Relaxed point defects in NaWO3 (Pnma)

Each is one defect in a periodic cell, named by the atoms that it adds and removes. Nearby atoms may have rearranged, and its site needn't be the most stable one. Unless it was free, the lattice is the bulk crystal's, which may come from another functional.

One interstitial He atom (HeNa4O12W4), relaxed in r2SCAN with the lattice free:
21
Lattice="-0.0066 0.0005 5.4729 5.4696 0.0008 -0.0066 0.0011 7.7685 0.0007" pbc="T T T"
W 0.038 3.831 0
W 0.04 7.732 0.001
He 3.593 5.786 0.796
O 1.581 3.82 1.194
O 1.584 7.744 1.192
O 4.331 3.804 1.542
O 4.334 7.761 1.545
Na 0.056 1.894 2.739
O 2.778 1.897 2.736
W 2.782 3.831 2.72
Na 0.013 5.781 2.701
W 2.784 7.733 2.721
O 2.759 5.782 2.765
O 1.24 3.836 3.93
O 1.239 7.727 3.929
O 3.975 3.848 4.264
O 3.974 7.717 4.267
Na 2.317 5.779 4.995
O 0.024 1.897 5.452
Na 2.771 1.896 5.456
O 0.096 5.782 5.466
